Relaxed structures from a DFT study of Al on Ga's site at the threading edge (a-type) dislocation in GaN (P63mc)

They can include metastable forms and reference structures, such as a clean host or a free molecule. Learned potentials proposed many of the starting structures, and made any amorphous part.

The defect in the dipole's cell (AlGa339N340, charge +2), relaxed in r2SCAN:
680
Lattice="27.1075 0 -0.0001 1.6682 27.6389 -0.0003 0 0 10.3674" pbc="T T T"
Ga 19.482 0.196 -0.001
Ga 16.121 0.284 -0.001
Ga 12.72 0.476 -0.001
Ga 7.635 3.443 -0.001
Ga 15.447 19.964 -0.001
Ga 21.132 22.335 0.042
Ga 24.718 22.536 0.002
Ga 17.571 22.565 0.004
Ga 19.438 25.136 0.005
Ga 22.847 25.114 0.004
Ga 16.013 25.342 0.001
Ga 26.279 25.284 0
Ga 21.154 19.188 0.093
N 18.02 8.424 1.945
N 21.158 8.378 1.944
N 24.302 8.428 1.944
N 14.92 8.561 1.945
N 27.413 8.572 1.943
N 3.329 8.798 1.935
N 11.901 8.776 1.938
N 6.139 9.196 1.891
N 9.088 9.174 1.895
N 19.624 11.17 1.936
N 22.694 11.169 1.936
N 16.582 11.304 1.939
N 25.742 11.302 1.937
N 1.629 11.536 1.937
N 13.592 11.527 1.939
N 4.563 11.831 1.924
N 10.662 11.817 1.926
N 7.617 11.945 1.922
N 21.157 13.914 1.927
N 18.144 14.03 1.932
N 24.175 14.018 1.929
N 15.176 14.285 1.938
N 27.146 14.281 1.937
N 3.018 14.526 1.934
N 12.201 14.522 1.935
N 6.07 14.663 1.933
N 9.158 14.661 1.933
N 19.678 16.714 1.905
N 22.637 16.696 1.915
N 16.76 17.035 1.939
N 25.556 17.02 1.935
N 1.447 17.245 1.938
N 13.766 17.254 1.94
N 4.508 17.386 1.939
N 7.612 17.435 1.939
N 10.713 17.39 1.94
N 21.162 19.48 1.892
N 18.453 19.773 1.919
N 23.861 19.757 1.927
N 26.865 19.948 1.937
N 15.447 19.972 1.941
N 2.868 20.086 1.942
N 12.347 20.104 1.944
N 6.027 20.165 1.944
N 9.197 20.172 1.945
N 19.482 0.17 1.966
N 22.837 0.203 1.964
N 16.125 0.255 1.966
N 26.235 0.343 1.961
N 12.725 0.445 1.966
N 2.538 0.516 1.963
N 9.318 0.639 1.97
N 5.943 0.665 1.969
N 17.839 2.917 1.96
N 21.154 2.889 1.958
N 24.485 2.947 1.958
N 14.498 3.032 1.963
N 0.753 3.083 1.96
N 11.096 3.23 1.968
N 4.172 3.269 1.966
N 7.636 3.44 1.981
N 19.526 5.624 1.953
N 22.789 5.631 1.953
N 16.261 5.696 1.957
N 26.072 5.716 1.955
N 12.957 5.846 1.963
N 2.293 5.876 1.961
N 5.71 6.149 1.974
N 9.554 6.118 1.976
N 21.136 22.315 2.003
N 17.575 22.533 1.969
N 24.716 22.501 1.966
N 14.196 22.741 1.959
N 28.111 22.694 1.956
N 4.325 22.829 1.954
N 7.614 22.888 1.954
N 10.895 22.859 1.955
N 19.443 25.108 1.975
N 22.844 25.084 1.974
N 26.274 25.246 1.964
N 16.019 25.308 1.966
N 2.572 25.422 1.959
N 12.629 25.502 1.963
N 5.943 25.559 1.96
N 9.283 25.591 1.962
Ga 19.491 2.022 2.59
Ga 16.149 2.106 2.59
Ga 22.828 2.052 2.589
Ga 26.198 2.18 2.59
Ga 12.763 2.29 2.593
Ga 2.495 2.353 2.593
Ga 5.927 2.521 2.597
Ga 9.337 2.496 2.598
Ga 21.158 4.73 2.588
Ga 17.879 4.758 2.589
Ga 24.447 4.786 2.588
Ga 0.662 4.915 2.589
Ga 14.579 4.87 2.59
Ga 4.056 5.101 2.596
Ga 11.205 5.066 2.597
Ga 7.645 5.297 2.636
Ga 16.426 7.532 2.59
Ga 19.575 7.461 2.589
Ga 22.744 7.467 2.589
Ga 25.903 7.549 2.589
Ga 1.906 7.694 2.59
Ga 13.326 7.67 2.591
Ga 4.914 7.898 2.588
Ga 10.315 7.875 2.59
Ga 21.159 10.207 2.589
Ga 18.066 10.255 2.59
Ga 24.255 10.259 2.589
Ga 15.018 10.401 2.591
Ga 27.311 10.409 2.589
Ga 3.197 10.639 2.588
Ga 12.027 10.622 2.589
Ga 6.114 10.989 2.591
Ga 9.111 10.973 2.592
Ga 19.621 12.987 2.588
Ga 22.693 12.986 2.588
Ga 16.588 13.135 2.589
Ga 25.734 13.131 2.588
Ga 1.606 13.38 2.586
Ga 13.613 13.375 2.587
Ga 4.578 13.647 2.59
Ga 10.644 13.636 2.59
Ga 7.614 13.75 2.591
Ga 21.151 15.708 2.586
Ga 18.129 15.843 2.586
Ga 24.19 15.828 2.585
Ga 15.188 16.129 2.588
Ga 27.132 16.123 2.586
Ga 3.018 16.355 2.588
Ga 12.199 16.354 2.589
Ga 6.072 16.485 2.589
Ga 9.152 16.484 2.59
Ga 19.716 18.501 2.575
Ga 22.597 18.484 2.577
Ga 16.866 18.875 2.59
Ga 25.447 18.855 2.589
Ga 1.361 19.079 2.588
Ga 13.85 19.09 2.59
Ga 4.47 19.217 2.587
Ga 10.752 19.222 2.588
Ga 7.613 19.266 2.587
Ga 19.224 21.51 2.582
Ga 23.06 21.488 2.581
Ga 15.809 21.785 2.584
Ga 26.489 21.757 2.581
Ga 2.706 21.913 2.584
Ga 12.507 21.934 2.586
Ga 5.985 21.997 2.585
Ga 9.244 22.005 2.586
Ga 21.14 24.191 2.591
Ga 24.603 24.339 2.588
Ga 17.681 24.375 2.589
Ga 28.022 24.525 2.587
Ga 14.278 24.579 2.588
Ga 4.287 24.664 2.587
Ga 7.618 24.726 2.588
Ga 10.934 24.698 2.588
Ga 22.831 26.95 2.59
Ga 19.459 26.974 2.59
Ga 26.233 27.088 2.589
Ga 16.056 27.156 2.591
Ga 2.535 27.258 2.59
Ga 12.654 27.349 2.591
Ga 5.933 27.402 2.59
Ga 9.292 27.439 2.591
Ga 7.607 8.44 2.716
N 21.159 4.748 4.546
N 17.879 4.776 4.547
N 24.447 4.808 4.545
N 0.661 4.943 4.548
N 16.428 7.531 4.536
N 19.576 7.465 4.537
N 22.744 7.473 4.536
N 25.9 7.552 4.534
N 1.899 7.689 4.529
N 13.332 7.662 4.532
N 4.898 7.883 4.52
N 10.328 7.859 4.523
N 7.605 8.156 4.512
N 18.059 10.247 4.531
N 21.158 10.203 4.531
N 24.261 10.253 4.53
N 15.007 10.383 4.532
N 27.322 10.393 4.53
N 3.211 10.619 4.528
N 12.012 10.599 4.53
N 6.131 10.944 4.508
N 9.093 10.926 4.511
N 19.613 12.977 4.524
N 22.699 12.977 4.524
N 16.571 13.116 4.527
N 25.751 13.113 4.525
N 13.595 13.35 4.53
N 1.623 13.357 4.529
N 4.595 13.62 4.522
N 10.627 13.608 4.524
N 7.613 13.726 4.52
N 21.149 15.698 4.514
N 18.113 15.824 4.519
N 24.207 15.808 4.514
N 15.179 16.107 4.53
N 27.141 16.103 4.528
N 3.028 16.336 4.529
N 12.189 16.332 4.531
N 6.076 16.469 4.528
N 9.147 16.468 4.529
N 22.627 18.446 4.48
N 19.685 18.464 4.475
N 25.439 18.841 4.526
N 16.873 18.859 4.529
N 1.357 19.066 4.534
N 13.853 19.074 4.537
N 4.469 19.21 4.536
N 10.753 19.213 4.537
N 7.613 19.26 4.536
N 2.7 21.922 4.547
N 12.513 21.94 4.549
N 5.984 22.007 4.545
N 9.246 22.013 4.545
N 19.49 2.043 4.554
N 16.146 2.131 4.555
N 22.83 2.077 4.552
N 26.202 2.215 4.551
N 12.757 2.324 4.559
N 2.499 2.391 4.556
N 9.332 2.525 4.568
N 5.93 2.551 4.567
N 14.579 4.893 4.551
N 4.058 5.136 4.559
N 11.201 5.098 4.561
N 7.639 5.318 4.595
N 19.219 21.511 4.57
N 23.064 21.49 4.565
N 15.817 21.788 4.555
N 26.48 21.762 4.552
N 21.139 24.193 4.573
N 17.679 24.401 4.56
N 24.603 24.368 4.557
N 14.277 24.602 4.555
N 28.021 24.554 4.551
N 4.288 24.69 4.55
N 7.619 24.747 4.55
N 10.935 24.718 4.552
N 19.457 26.994 4.561
N 22.831 26.97 4.56
N 26.236 27.122 4.554
N 16.051 27.187 4.558
N 2.539 27.294 4.553
N 5.937 27.433 4.556
N 12.65 27.378 4.558
N 9.292 27.465 4.557
Ga 19.482 0.196 5.183
Ga 22.84 0.234 5.182
Ga 16.121 0.284 5.183
Ga 26.238 0.38 5.182
Ga 2.54 0.55 5.182
Ga 12.72 0.476 5.183
Ga 5.942 0.686 5.182
Ga 9.316 0.659 5.183
Ga 17.84 2.937 5.18
Ga 21.155 2.91 5.18
Ga 24.486 2.973 5.179
Ga 0.752 3.112 5.179
Ga 14.498 3.055 5.18
Ga 4.171 3.298 5.18
Ga 11.095 3.257 5.181
Ga 7.635 3.443 5.183
Ga 19.529 5.632 5.178
Ga 22.788 5.64 5.177
Ga 16.267 5.702 5.177
Ga 26.066 5.725 5.175
Ga 12.966 5.85 5.175
Ga 2.284 5.882 5.173
Ga 9.551 6.123 5.173
Ga 5.713 6.157 5.172
Ga 18.022 8.415 5.18
Ga 21.158 8.373 5.179
Ga 24.3 8.421 5.179
Ga 14.926 8.546 5.181
Ga 27.407 8.559 5.179
Ga 3.318 8.781 5.18
Ga 11.911 8.757 5.182
Ga 9.059 9.13 5.17
Ga 6.166 9.153 5.168
Ga 19.62 11.155 5.181
Ga 22.697 11.155 5.181
Ga 16.573 11.284 5.181
Ga 25.751 11.283 5.18
Ga 1.636 11.516 5.178
Ga 13.584 11.505 5.179
Ga 4.579 11.81 5.177
Ga 10.645 11.795 5.178
Ga 7.616 11.93 5.179
Ga 21.156 13.892 5.182
Ga 18.128 14.004 5.182
Ga 24.191 13.992 5.181
Ga 15.158 14.26 5.179
Ga 27.163 14.258 5.178
Ga 3.035 14.507 5.18
Ga 12.184 14.502 5.181
Ga 6.076 14.653 5.18
Ga 9.15 14.651 5.181
Ga 19.659 16.673 5.196
Ga 22.656 16.651 5.181
Ga 16.743 17.013 5.18
Ga 25.572 16.999 5.18
Ga 1.459 17.229 5.182
Ga 13.754 17.235 5.183
Ga 4.515 17.379 5.182
Ga 7.612 17.431 5.181
Ga 10.706 17.382 5.182
Ga 23.854 19.74 5.182
Ga 18.458 19.753 5.193
Ga 26.864 19.944 5.182
Ga 15.448 19.965 5.183
Ga 2.868 20.089 5.181
Ga 12.347 20.104 5.183
Ga 6.027 20.17 5.181
Ga 9.197 20.176 5.181
Ga 21.134 22.335 5.228
Ga 24.719 22.537 5.188
Ga 17.57 22.565 5.189
Ga 28.111 22.723 5.181
Ga 14.196 22.764 5.183
Ga 4.326 22.852 5.18
Ga 7.615 22.906 5.18
Ga 10.895 22.877 5.181
Ga 19.438 25.136 5.189
Ga 22.847 25.114 5.189
Ga 16.013 25.342 5.185
Ga 26.279 25.285 5.184
Ga 2.575 25.457 5.182
Ga 12.625 25.528 5.182
Ga 5.945 25.585 5.181
Ga 9.283 25.613 5.181
Ga 21.16 19.193 5.32
N 19.482 0.17 7.149
N 22.836 0.203 7.148
N 26.235 0.344 7.145
N 12.725 0.445 7.15
N 2.538 0.516 7.146
N 17.839 2.917 7.144
N 21.154 2.889 7.142
N 24.485 2.947 7.142
N 14.498 3.031 7.146
N 0.753 3.083 7.144
N 19.526 5.624 7.137
N 22.789 5.631 7.137
N 16.261 5.696 7.14
N 26.072 5.716 7.139
N 12.958 5.846 7.147
N 2.293 5.876 7.145
N 18.02 8.425 7.129
N 21.158 8.379 7.128
N 24.301 8.43 7.128
N 14.92 8.562 7.129
N 27.413 8.572 7.127
N 3.329 8.798 7.119
N 11.9 8.775 7.122
N 6.139 9.196 7.075
N 9.088 9.173 7.078
N 19.624 11.174 7.121
N 22.693 11.173 7.12
N 16.583 11.307 7.123
N 25.742 11.302 7.121
N 1.629 11.536 7.121
N 13.591 11.527 7.122
N 4.563 11.831 7.108
N 10.662 11.816 7.11
N 7.617 11.945 7.106
N 21.154 13.924 7.111
N 18.146 14.038 7.115
N 24.177 14.017 7.113
N 15.174 14.284 7.122
N 27.147 14.281 7.121
N 3.019 14.525 7.118
N 12.201 14.522 7.119
N 6.07 14.663 7.117
N 9.157 14.661 7.117
N 22.645 16.691 7.096
N 19.674 16.765 7.118
N 16.751 17.032 7.12
N 25.561 17.02 7.12
N 1.45 17.245 7.122
N 13.763 17.253 7.124
N 4.51 17.386 7.122
N 7.613 17.435 7.123
N 10.712 17.39 7.123
N 21.138 19.434 7.114
N 18.457 19.734 7.124
N 23.877 19.754 7.112
N 26.877 19.949 7.121
N 15.439 19.971 7.124
N 2.873 20.086 7.126
N 12.343 20.104 7.128
N 6.028 20.165 7.128
N 9.196 20.172 7.129
N 14.195 22.741 7.143
N 28.113 22.696 7.14
N 4.326 22.83 7.137
N 7.614 22.889 7.138
N 10.894 22.86 7.139
N 26.275 25.247 7.148
N 2.572 25.423 7.143
N 12.629 25.502 7.147
N 5.943 25.559 7.144
N 9.283 25.591 7.145
N 16.126 0.254 7.15
N 9.318 0.639 7.153
N 5.943 0.665 7.152
N 11.096 3.23 7.152
N 4.172 3.269 7.15
N 7.636 3.44 7.165
N 5.71 6.149 7.158
N 9.554 6.118 7.16
N 21.139 22.305 7.186
N 17.576 22.527 7.153
N 24.719 22.503 7.151
N 19.444 25.105 7.159
N 22.843 25.083 7.159
N 16.02 25.306 7.15
Al 19.716 18.529 7.747
Ga 19.491 2.022 7.773
Ga 16.15 2.105 7.774
Ga 22.828 2.051 7.773
Ga 26.198 2.181 7.774
Ga 12.763 2.289 7.777
Ga 2.495 2.353 7.777
Ga 5.927 2.521 7.781
Ga 9.337 2.496 7.781
Ga 21.158 4.73 7.772
Ga 17.879 4.758 7.772
Ga 24.446 4.786 7.772
Ga 0.662 4.915 7.773
Ga 14.579 4.87 7.774
Ga 4.056 5.101 7.78
Ga 11.206 5.065 7.781
Ga 7.645 5.297 7.819
Ga 16.426 7.532 7.774
Ga 19.575 7.462 7.773
Ga 22.744 7.468 7.772
Ga 25.902 7.55 7.773
Ga 1.906 7.693 7.773
Ga 13.326 7.67 7.775
Ga 4.914 7.898 7.772
Ga 10.315 7.875 7.774
Ga 21.158 10.209 7.773
Ga 18.066 10.257 7.774
Ga 24.254 10.261 7.773
Ga 15.019 10.402 7.774
Ga 27.311 10.409 7.773
Ga 3.198 10.639 7.771
Ga 12.027 10.621 7.773
Ga 6.114 10.989 7.775
Ga 9.111 10.973 7.776
Ga 19.621 12.992 7.772
Ga 22.691 12.992 7.771
Ga 16.59 13.139 7.772
Ga 25.735 13.131 7.771
Ga 1.607 13.38 7.77
Ga 13.612 13.374 7.771
Ga 4.579 13.646 7.773
Ga 10.643 13.636 7.774
Ga 7.614 13.75 7.774
Ga 21.146 15.726 7.764
Ga 24.192 15.828 7.768
Ga 18.132 15.855 7.766
Ga 15.185 16.128 7.771
Ga 27.134 16.123 7.769
Ga 3.02 16.355 7.772
Ga 12.197 16.353 7.773
Ga 6.073 16.485 7.773
Ga 9.151 16.484 7.773
Ga 22.605 18.487 7.753
Ga 16.859 18.875 7.771
Ga 25.453 18.861 7.769
Ga 1.366 19.08 7.771
Ga 13.846 19.09 7.772
Ga 4.472 19.217 7.77
Ga 10.75 19.222 7.772
Ga 7.613 19.266 7.771
Ga 19.221 21.488 7.761
Ga 23.067 21.476 7.761
Ga 15.808 21.781 7.766
Ga 26.491 21.755 7.763
Ga 2.707 21.913 7.767
Ga 12.506 21.934 7.769
Ga 5.985 21.997 7.769
Ga 9.244 22.005 7.769
Ga 21.14 24.183 7.774
Ga 24.604 24.338 7.771
Ga 17.683 24.37 7.772
Ga 28.022 24.526 7.771
Ga 14.278 24.578 7.772
Ga 4.287 24.665 7.771
Ga 7.618 24.727 7.771
Ga 10.934 24.698 7.772
Ga 22.831 26.948 7.773
Ga 19.459 26.972 7.774
Ga 26.233 27.088 7.773
Ga 16.057 27.154 7.774
Ga 2.535 27.258 7.773
Ga 12.655 27.349 7.775
Ga 5.933 27.402 7.774
Ga 9.292 27.439 7.775
Ga 7.607 8.44 7.9
N 19.682 18.464 9.612
N 19.49 2.043 9.737
N 16.146 2.131 9.739
N 22.83 2.077 9.736
N 26.201 2.215 9.735
N 12.757 2.324 9.742
N 2.499 2.391 9.74
N 21.159 4.748 9.729
N 17.879 4.776 9.731
N 24.447 4.808 9.729
N 0.661 4.943 9.732
N 14.579 4.893 9.734
N 4.058 5.136 9.743
N 11.201 5.098 9.745
N 16.428 7.531 9.72
N 19.576 7.465 9.72
N 22.744 7.473 9.72
N 25.9 7.552 9.718
N 1.899 7.689 9.713
N 13.332 7.662 9.716
N 4.898 7.883 9.704
N 10.328 7.859 9.707
N 7.605 8.156 9.696
N 18.059 10.247 9.715
N 21.158 10.203 9.714
N 24.261 10.252 9.714
N 15.006 10.382 9.715
N 27.322 10.393 9.714
N 3.211 10.619 9.712
N 12.012 10.599 9.714
N 6.131 10.944 9.692
N 9.093 10.926 9.694
N 19.613 12.977 9.708
N 22.699 12.977 9.707
N 16.571 13.115 9.71
N 25.752 13.112 9.709
N 13.594 13.349 9.714
N 1.624 13.357 9.713
N 4.595 13.62 9.706
N 10.627 13.608 9.708
N 7.613 13.726 9.704
N 21.153 15.695 9.693
N 18.107 15.82 9.699
N 24.209 15.806 9.699
N 15.177 16.106 9.715
N 27.142 16.103 9.712
N 3.029 16.336 9.713
N 12.189 16.332 9.715
N 6.077 16.469 9.712
N 9.147 16.468 9.713
N 22.639 18.439 9.665
N 25.443 18.842 9.711
N 16.867 18.856 9.715
N 1.359 19.066 9.719
N 13.852 19.075 9.721
N 4.47 19.21 9.72
N 10.752 19.213 9.721
N 7.613 19.26 9.72
N 19.22 21.512 9.749
N 23.064 21.488 9.748
N 15.817 21.787 9.738
N 26.481 21.762 9.736
N 2.7 21.922 9.731
N 12.513 21.94 9.732
N 5.984 22.007 9.729
N 9.246 22.013 9.729
N 17.679 24.401 9.743
N 24.603 24.368 9.741
N 14.277 24.602 9.738
N 28.021 24.555 9.735
N 4.288 24.69 9.734
N 7.619 24.747 9.734
N 10.935 24.718 9.736
N 19.457 26.994 9.745
N 22.831 26.97 9.744
N 26.236 27.121 9.738
N 16.051 27.187 9.741
N 2.539 27.294 9.737
N 5.937 27.433 9.74
N 12.65 27.378 9.742
N 9.292 27.465 9.741
N 9.332 2.525 9.751
N 5.93 2.551 9.751
N 7.639 5.318 9.779
N 21.139 24.192 9.756
Ga 19.659 16.674 10.35
Ga 18.461 19.751 10.349
Ga 22.84 0.234 10.365
Ga 26.238 0.38 10.365
Ga 2.54 0.55 10.365
Ga 5.942 0.686 10.366
Ga 9.316 0.659 10.366
Ga 17.84 2.937 10.364
Ga 21.155 2.91 10.363
Ga 24.486 2.973 10.362
Ga 0.752 3.112 10.363
Ga 14.498 3.055 10.364
Ga 4.171 3.298 10.364
Ga 11.095 3.257 10.364
Ga 19.529 5.632 10.361
Ga 22.788 5.64 10.36
Ga 16.267 5.702 10.361
Ga 26.066 5.725 10.359
Ga 12.966 5.849 10.358
Ga 2.284 5.882 10.357
Ga 9.551 6.123 10.357
Ga 5.713 6.157 10.356
Ga 18.022 8.415 10.363
Ga 21.158 8.372 10.362
Ga 24.3 8.421 10.362
Ga 14.925 8.545 10.364
Ga 27.407 8.558 10.363
Ga 3.318 8.781 10.364
Ga 11.91 8.757 10.365
Ga 9.058 9.13 10.354
Ga 6.166 9.153 10.352
Ga 19.62 11.154 10.364
Ga 22.697 11.154 10.363
Ga 16.573 11.284 10.364
Ga 25.751 11.283 10.363
Ga 1.636 11.516 10.362
Ga 13.584 11.505 10.363
Ga 4.579 11.81 10.361
Ga 10.645 11.795 10.362
Ga 7.616 11.93 10.362
Ga 21.156 13.892 10.363
Ga 18.128 14.003 10.365
Ga 24.192 13.991 10.364
Ga 15.158 14.26 10.362
Ga 27.163 14.258 10.361
Ga 3.035 14.507 10.363
Ga 12.184 14.502 10.364
Ga 6.076 14.653 10.364
Ga 9.15 14.651 10.365
Ga 22.657 16.648 10.363
Ga 16.742 17.012 10.364
Ga 25.572 17 10.361
Ga 1.459 17.229 10.365
Ga 13.753 17.235 10.366
Ga 4.515 17.379 10.365
Ga 7.612 17.431 10.365
Ga 10.705 17.382 10.366
Ga 23.855 19.739 10.359
Ga 26.865 19.944 10.364
Ga 2.868 20.089 10.365
Ga 12.346 20.104 10.366
Ga 6.027 20.171 10.364
Ga 9.197 20.176 10.365
Ga 28.111 22.723 10.364
Ga 14.196 22.763 10.365
Ga 4.326 22.852 10.363
Ga 7.615 22.906 10.364
Ga 10.895 22.877 10.364
Ga 2.575 25.457 10.365
Ga 12.625 25.528 10.366
Ga 5.945 25.585 10.364
Ga 9.283 25.613 10.365
